Relaxed structures from a DFT study of AlFI3 adsorbed on Al-terminated Al3Ta(110)

They can include metastable forms and reference structures, such as a clean host or a free molecule. Learned potentials proposed many of the starting structures, and made any amorphous part.

A slab (Al67FI3Ta18), relaxed in rev-vdW-DF2 with the first 48 atoms held:
89
Lattice="10.8783 0 0 -2.7196 12.8247 0 0 0 27.5" pbc="T T F"
Al 1.36 2.138 6
Al 4.079 2.138 6
Al 6.799 2.138 6
Al 9.518 2.138 6
Al -1.36 6.412 6
Al 1.36 6.412 6
Al 4.079 6.412 6
Al 6.799 6.412 6
Al -1.36 10.687 6
Al 1.36 10.687 6
Al 4.079 10.687 6
Al 6.799 10.687 6
Al 0 0 7.36
Ta 2.72 0 7.36
Al 5.439 0 7.36
Ta 8.159 0 7.36
Ta 0 4.275 7.36
Al 2.72 4.275 7.36
Ta 5.439 4.275 7.36
Al 8.159 4.275 7.36
Al 0 8.55 7.36
Ta 2.72 8.55 7.36
Al 5.439 8.55 7.36
Ta 8.159 8.55 7.36
Al 1.36 2.138 8.72
Al 4.079 2.138 8.72
Al 6.799 2.138 8.72
Al 9.518 2.138 8.72
Al -1.36 6.412 8.72
Al 1.36 6.412 8.72
Al 4.079 6.412 8.72
Al 6.799 6.412 8.72
Al -1.36 10.687 8.72
Al 1.36 10.687 8.72
Al 4.079 10.687 8.72
Al 6.799 10.687 8.72
Ta 0 0 10.079
Al 2.72 0 10.079
Ta 5.439 0 10.079
Al 8.159 0 10.079
Al 0 4.275 10.079
Ta 2.72 4.275 10.079
Al 5.439 4.275 10.079
Ta 8.159 4.275 10.079
Ta 0 8.55 10.079
Al 2.72 8.55 10.079
Ta 5.439 8.55 10.079
Al 8.159 8.55 10.079
Al 1.364 2.134 11.413
Al 4.081 2.138 11.412
Al 6.799 2.137 11.414
Al 9.521 2.136 11.419
Al -1.361 6.417 11.421
Al 1.356 6.41 11.398
Al 4.08 6.41 11.398
Al 6.799 6.416 11.415
Al -1.362 10.684 11.429
Al 1.361 10.691 11.405
Al 4.082 10.688 11.419
Al 6.796 10.682 11.407
Ta 5.44 12.818 12.744
Ta 0.013 4.282 12.785
Ta 5.435 4.286 12.777
Ta 8.153 8.546 12.847
Ta 2.714 8.556 12.772
Ta 0.009 12.823 12.782
Al 5.451 0.005 13.011
Al 2.726 4.256 12.987
Al 8.162 4.286 13.034
Al 0.002 8.549 12.983
Al 5.422 8.568 12.97
Al 8.159 12.817 13.036
Al 4.09 2.14 14.048
Al 1.415 6.401 14.012
Al 4.066 6.406 14.025
Al 1.37 10.69 14.028
Al 1.358 2.136 14.052
Al 6.813 2.133 14.053
Al 9.512 2.128 14.055
Al -1.268 6.348 14.108
Al 6.749 6.383 14.104
Al -1.324 10.724 14.138
Al 4.048 10.703 14.13
Al 6.781 10.717 14.097
Al 8.379 8.342 15.535
F -1.277 6.992 15.88
I 5.36 10.757 16.559
I 6.568 6.902 16.922
I -1.393 10.246 17.02

A slab (Al67FI3Ta18), relaxed in rev-vdW-DF2 with the first 48 atoms held:
89
Lattice="10.8783 0 0 -2.7196 12.8247 0 0 0 27.5" pbc="T T F"
Al 1.36 2.138 6
Al 4.079 2.138 6
Al 6.799 2.138 6
Al 9.518 2.138 6
Al -1.36 6.412 6
Al 1.36 6.412 6
Al 4.079 6.412 6
Al 6.799 6.412 6
Al -1.36 10.687 6
Al 1.36 10.687 6
Al 4.079 10.687 6
Al 6.799 10.687 6
Al 0 0 7.36
Ta 2.72 0 7.36
Al 5.439 0 7.36
Ta 8.159 0 7.36
Ta 0 4.275 7.36
Al 2.72 4.275 7.36
Ta 5.439 4.275 7.36
Al 8.159 4.275 7.36
Al 0 8.55 7.36
Ta 2.72 8.55 7.36
Al 5.439 8.55 7.36
Ta 8.159 8.55 7.36
Al 1.36 2.138 8.72
Al 4.079 2.138 8.72
Al 6.799 2.138 8.72
Al 9.518 2.138 8.72
Al -1.36 6.412 8.72
Al 1.36 6.412 8.72
Al 4.079 6.412 8.72
Al 6.799 6.412 8.72
Al -1.36 10.687 8.72
Al 1.36 10.687 8.72
Al 4.079 10.687 8.72
Al 6.799 10.687 8.72
Ta 0 0 10.079
Al 2.72 0 10.079
Ta 5.439 0 10.079
Al 8.159 0 10.079
Al 0 4.275 10.079
Ta 2.72 4.275 10.079
Al 5.439 4.275 10.079
Ta 8.159 4.275 10.079
Ta 0 8.55 10.079
Al 2.72 8.55 10.079
Ta 5.439 8.55 10.079
Al 8.159 8.55 10.079
Al 1.359 2.141 11.399
Al 4.081 2.14 11.397
Al 6.8 2.135 11.429
Al 9.518 2.137 11.417
Al 1.359 6.416 11.415
Al 4.08 6.418 11.415
Al 6.8 6.408 11.418
Al 9.516 6.407 11.414
Al -1.36 10.684 11.414
Al 1.362 10.683 11.405
Al 4.079 10.689 11.426
Al 6.799 10.688 11.406
Ta 2.721 0 12.781
Ta 8.165 0.008 12.751
Ta 0 4.266 12.789
Ta 5.436 4.261 12.794
Ta 8.157 8.545 12.794
Ta 2.718 8.564 12.797
Al 0.002 0.008 12.983
Al 5.449 0.008 12.994
Al 2.716 4.29 12.988
Al -0.003 8.547 13
Al 5.436 8.57 13.034
Al 8.156 4.226 13.053
Al 1.364 2.143 14.025
Al 4.056 2.15 14.015
Al 1.356 10.688 14.037
Al 6.802 10.716 14.036
Al 9.53 2.087 14.104
Al 1.361 6.414 14.055
Al 4.082 6.409 14.056
Al 6.795 6.402 14.055
Al 9.517 6.403 14.053
Al -1.364 10.692 14.055
Al 4.093 10.736 14.121
Al 6.789 2.1 14.156
F 6.617 1.863 16.07
I 9.831 1.426 17.082
I 3.947 11.314 17.12
Al 7.318 0.975 17.423
I 6.391 1.891 19.541

A slab (Al67FI3Ta18), relaxed in rev-vdW-DF2 with the first 48 atoms held:
89
Lattice="10.8783 0 0 -2.7196 12.8247 0 0 0 27.5" pbc="T T F"
Al 1.36 2.138 6
Al 4.079 2.138 6
Al 6.799 2.138 6
Al 9.518 2.138 6
Al -1.36 6.412 6
Al 1.36 6.412 6
Al 4.079 6.412 6
Al 6.799 6.412 6
Al -1.36 10.687 6
Al 1.36 10.687 6
Al 4.079 10.687 6
Al 6.799 10.687 6
Al 0 0 7.36
Ta 2.72 0 7.36
Al 5.439 0 7.36
Ta 8.159 0 7.36
Ta 0 4.275 7.36
Al 2.72 4.275 7.36
Ta 5.439 4.275 7.36
Al 8.159 4.275 7.36
Al 0 8.55 7.36
Ta 2.72 8.55 7.36
Al 5.439 8.55 7.36
Ta 8.159 8.55 7.36
Al 1.36 2.138 8.72
Al 4.079 2.138 8.72
Al 6.799 2.138 8.72
Al 9.518 2.138 8.72
Al -1.36 6.412 8.72
Al 1.36 6.412 8.72
Al 4.079 6.412 8.72
Al 6.799 6.412 8.72
Al -1.36 10.687 8.72
Al 1.36 10.687 8.72
Al 4.079 10.687 8.72
Al 6.799 10.687 8.72
Ta 0 0 10.079
Al 2.72 0 10.079
Ta 5.439 0 10.079
Al 8.159 0 10.079
Al 0 4.275 10.079
Ta 2.72 4.275 10.079
Al 5.439 4.275 10.079
Ta 8.159 4.275 10.079
Ta 0 8.55 10.079
Al 2.72 8.55 10.079
Ta 5.439 8.55 10.079
Al 8.159 8.55 10.079
Al 1.364 2.138 11.433
Al 4.076 2.136 11.424
Al 6.795 2.139 11.417
Al 9.523 2.139 11.421
Al 1.358 6.413 11.407
Al 4.083 6.413 11.41
Al 6.797 6.412 11.411
Al 9.511 6.411 11.407
Al -1.356 10.687 11.433
Al 1.357 10.688 11.424
Al 4.074 10.687 11.419
Al 6.803 10.686 11.419
Ta 8.161 0 12.78
Ta -0.012 4.287 12.769
Ta 5.442 4.269 12.77
Ta 2.724 8.548 12.778
Ta 8.146 8.546 12.761
Ta 2.729 0 12.885
Al 2.713 4.286 12.933
Al -0.007 8.54 12.933
Al 8.155 4.279 13.002
Al 5.436 8.544 13.002
Al 2.738 12.823 12.993
Al 10.873 0.002 13.05
Al 6.794 6.41 14.046
Al 9.513 6.422 14.048
Al 6.813 2.137 14.072
Al 1.312 2.222 14.146
Al 4.113 2.215 14.125
Al 9.497 2.152 14.063
Al 1.357 6.414 14.054
Al 4.077 6.404 14.052
Al -1.408 10.605 14.145
Al 1.394 10.608 14.127
Al 4.095 10.686 14.073
Al 6.779 10.673 14.061
Al 2.862 0 15.606
I 2.638 3.107 16.468
I -0.078 9.719 16.469
F 1.522 0.003 16.632
I 5.15 0 16.929
